Relaxed point defects in CoGaSn (F-43m)

Each is one defect in a periodic cell, named by the atoms that it adds and removes. Nearby atoms may have rearranged, and its site needn't be the most stable one. Unless it was free, the lattice is the bulk crystal's, which may come from another functional.

One Co vacancy (Co15Ga16Sn16, net moment 3.8 μB), relaxed in r2SCAN:
47
Lattice="-5.8771 5.8771 -5.8771 5.8771 5.8771 -5.8771 5.8771 -5.8771 -5.8771" pbc="T T T"
Sn 4.388 4.388 -13.184
Co 2.891 2.891 -11.749
Sn 4.447 1.49 -10.265
Ga 7.361 1.473 -10.281
Sn 1.49 4.447 -10.265
Ga 4.404 4.404 -10.27
Ga 1.473 7.361 -10.281
Ga 1.525 1.525 -10.229
Co 2.891 0.005 -8.863
Co 8.863 -0.005 -8.863
Co 0.005 2.891 -8.863
Co -0.005 8.863 -8.863
Co 5.882 2.986 -8.768
Co 2.986 5.882 -8.768
Ga 1.473 -1.473 -7.361
Sn 4.388 -1.43 -7.367
Sn 7.367 1.43 -7.367
Ga -1.473 1.473 -7.361
Sn -1.43 4.388 -7.367
Sn 1.43 7.367 -7.367
Ga 7.35 -1.484 -7.35
Sn 1.49 1.49 -7.307
Ga 4.404 1.484 -7.35
Ga 1.484 4.404 -7.35
Sn 4.475 4.475 -7.279
Ga -1.484 7.35 -7.35
Co 2.986 -2.986 -5.882
Co 0 0 -5.877
Co 5.877 0 -5.877
Co -2.986 2.986 -5.882
Co 2.986 2.986 -5.872
Co 0 5.877 -5.877
Sn 4.475 -4.475 -4.475
Sn -4.475 4.475 -4.475
Sn 1.49 -1.49 -4.447
Ga 4.404 -1.484 -4.404
Sn 4.388 1.43 -4.388
Sn -1.49 1.49 -4.447
Ga 1.473 1.473 -4.393
Ga -1.484 4.404 -4.404
Sn 1.43 4.388 -4.388
Ga 4.352 4.352 -4.352
Co 2.891 -0.005 -2.891
Co -0.005 2.891 -2.891
Ga 1.525 -1.525 -1.525
Ga -1.525 1.525 -1.525
Sn 1.402 1.402 -1.402

One Ga vacancy (Co16Ga15Sn16, net moment 6.3 μB), relaxed in r2SCAN:
47
Lattice="-5.8771 5.8771 -5.8771 5.8771 5.8771 -5.8771 5.8771 -5.8771 -5.8771" pbc="T T T"
Co 3.01 5.929 -14.711
Sn 7.381 1.5 -13.21
Ga 10.278 1.463 -13.212
Ga 1.475 4.415 -13.212
Sn 4.379 4.361 -13.195
Ga 4.339 7.281 -13.155
Co 0.059 0.066 -11.688
Co 2.872 2.879 -11.688
Co 0.018 5.805 -11.702
Co 1.563 1.375 -10.379
Sn 7.381 -1.456 -10.254
Ga 10.278 -1.458 -10.291
Sn 4.448 1.45 -10.305
Ga 7.387 1.461 -10.293
Ga 4.396 4.415 -10.291
Sn 7.315 4.421 -10.319
Ga 1.477 7.306 -10.293
Sn 4.394 7.312 -10.254
Sn 1.489 10.245 -10.305
Sn -1.304 1.563 -10.191
Sn 1.375 4.242 -10.191
Co 2.872 0.066 -8.875
Co 5.882 2.94 -8.814
Co -2.896 5.834 -8.819
Co 2.886 5.805 -8.834
Co -0.002 8.81 -8.814
Sn 1.375 1.563 -7.512
Sn 4.379 -1.441 -7.393
Sn -1.398 4.336 -7.418
Ga -4.371 4.389 -7.365
Ga -1.451 7.309 -7.365
Ga 1.475 -1.458 -7.339
Sn 7.315 1.435 -7.333
Ga 4.396 1.463 -7.339
Sn 4.454 4.436 -7.318
Ga 1.534 4.476 -7.278
Co 0.018 0.052 -5.949
Co -2.896 2.935 -5.92
Co 2.886 2.92 -5.949
Co 0.003 5.834 -5.92
Co 3.01 -2.957 -5.825
Ga 4.339 -1.401 -4.473
Ga 1.477 1.461 -4.448
Sn 4.394 1.5 -4.442
Ga -1.451 4.389 -4.445
Co -0.002 2.94 -2.944
Sn 1.489 1.45 -1.509

One Sn vacancy (Co16Ga16Sn15, net moment 0.5 μB), relaxed in r2SCAN:
47
Lattice="-5.8771 5.8771 -5.8771 5.8771 5.8771 -5.8771 5.8771 -5.8771 -5.8771" pbc="T T T"
Ga 4.408 4.408 -16.09
Sn 4.408 4.408 -13.223
Sn 1.39 1.39 -13.099
Co 5.899 0.021 -11.733
Co 2.917 2.917 -11.732
Co 8.794 2.917 -11.733
Co 0.021 5.899 -11.733
Co 2.917 8.794 -11.733
Sn 1.39 -1.345 -10.364
Ga 7.487 1.329 -10.425
Sn -1.345 1.39 -10.364
Ga 4.408 4.408 -10.357
Ga 1.329 7.487 -10.425
Sn 4.532 1.548 -10.206
Sn 7.267 4.284 -10.206
Sn 1.548 4.532 -10.206
Sn 4.284 7.267 -10.206
Ga 1.61 1.61 -10.145
Co 2.917 0.022 -8.837
Co 8.794 0.021 -8.837
Co 0.022 2.917 -8.837
Co 0.021 8.794 -8.837
Co 5.309 3.506 -8.248
Co 3.506 5.309 -8.248
Sn 7.267 1.548 -7.47
Sn 1.548 7.267 -7.47
Ga 4.408 -4.336 -7.346
Ga 1.469 -1.469 -7.346
Sn 4.408 -1.469 -7.346
Ga 7.346 -1.469 -7.346
Ga 4.408 1.397 -7.346
Ga -1.469 1.469 -7.346
Ga -4.336 4.408 -7.346
Sn -1.469 4.408 -7.346
Ga 1.397 4.408 -7.346
Ga -1.469 7.346 -7.346
Sn 1.548 1.548 -7.222
Co 3.506 3.506 -6.445
Co 5.309 5.309 -6.445
Co 0.021 0.021 -5.855
Sn 4.284 1.548 -4.487
Sn 1.548 4.284 -4.487
Ga 4.408 -1.469 -4.408
Ga -1.469 4.408 -4.408
Ga 1.329 1.329 -4.268
Co 2.917 0.021 -2.96
Co 0.021 2.917 -2.96
